Relaxed crystal structures

Li3AlP2 (I-42d), relaxed in LAK:
{"group": "I-42d", "cell": {"a": 5.838, "c": 11.377}, "sites": [["Al", "4a", 0, 0, 0], ["Li", "4b", 0, 0, 0.5], ["Li", "8c", 0, 0, 0.2591], ["P", "8d", 0.2223, 0.25, 0.125]]}

NaLi5P2 (R-3m), relaxed in LAK:
{"group": "R-3m", "cell": {"a": 4.275, "c": 21.128}, "sites": [["Na", "3a", 0, 0, 0], ["Li", "3b", 0, 0, 0.5], ["P", "6c", 0, 0, 0.2482], ["Li", "6c", 0, 0, 0.1275], ["Li", "6c", 0, 0, 0.3793]]}

Li4BeP2 (Pmm2), relaxed in LAK:
{"group": "Pmm2", "cell": {"a": 3.996, "b": 3.903, "c": 5.907}, "sites": [["Be", "1a", 0, 0, 0.01], ["Li", "1d", 0.5, 0.5, 0.0063], ["P", "1b", 0, 0.5, 0.2099], ["P", "1c", 0.5, 0, 0.7523], ["Li", "1b", 0, 0.5, 0.7571], ["Li", "1a", 0, 0, 0.4577], ["Li", "1d", 0.5, 0.5, 0.4617]]}

Li3AlP2 (P-4m2), relaxed in LAK:
{"group": "P-4m2", "cell": {"a": 4.034, "c": 5.909}, "sites": [["Al", "1a", 0, 0, 0], ["Li", "1b", 0.5, 0.5, 0], ["P", "2g", 0, 0.5, 0.2331], ["Li", "1c", 0.5, 0.5, 0.5], ["Li", "1d", 0, 0, 0.5]]}

Li5Zn2P3 (Imm2), relaxed in LAK:
{"group": "Imm2", "cell": {"a": 4.115, "b": 12.272, "c": 5.892}, "sites": [["P", "2a", 0, 0, 0], ["P", "4d", 0, 0.3381, 0.0114], ["Zn", "4d", 0, 0.1724, 0.7747], ["Li", "4d", 0, 0.1726, 0.2458], ["Li", "2b", 0, 0.5, 0.2863], ["Li", "2b", 0, 0.5, 0.7288], ["Li", "2a", 0, 0, 0.5048]]}

Li5Mg2P3 (P-3m1), relaxed in LAK:
{"group": "P-3m1", "cell": {"a": 4.203, "c": 10.444}, "sites": [["P", "1a", 0, 0, 0], ["P", "2d", "1/3", "2/3", 0.343], ["Mg", "2d", "1/3", "2/3", 0.105], ["Li", "2c", 0, 0, 0.2592], ["Li", "2d", "1/3", "2/3", 0.6015], ["Li", "1b", 0, 0, 0.5]]}

Li5SiP3 (Imm2), relaxed in r2SCAN:
{"group": "Imm2", "cell": {"a": 3.977, "b": 12.223, "c": 5.855}, "sites": [["Si", "2b", 0, 0.5, 0.75], ["P", "2a", 0, 0, 0.0073], ["P", "4d", 0, 0.3455, 0.9491], ["Li", "4d", 0, 0.1637, 0.7108], ["Li", "4d", 0, 0.1773, 0.212], ["Li", "2b", 0, 0.5, 0.2241]]}

Li5Zn2P3 (P3m1), relaxed in LAK:
{"group": "P3m1", "cell": {"a": 4.125, "c": 10.059}, "sites": [["P", "1a", 0, 0, 0], ["P", "1b", "1/3", "2/3", 0.335], ["P", "1c", "2/3", "1/3", 0.6717], ["Zn", "1b", "1/3", "2/3", 0.0943], ["Zn", "1c", "2/3", "1/3", 0.4241], ["Li", "1a", 0, 0, 0.7248], ["Li", "1a", 0, 0, 0.2537], ["Li", "1b", "1/3", "2/3", 0.575], ["Li", "1c", "2/3", "1/3", 0.9267], ["Li", "1b", "1/3", "2/3", 0.8134]]}

Li3AlP2 (Ibam), relaxed in LAK:
{"group": "Ibam", "cell": {"a": 11.679, "b": 5.887, "c": 5.822}, "sites": [["Al", "4a", 0, 0, 0.25], ["Li", "4b", 0.5, 0, 0.25], ["Li", "8f", 0.2524, 0, 0.25], ["P", "8j", 0.1162, 0.2261, 0]]}
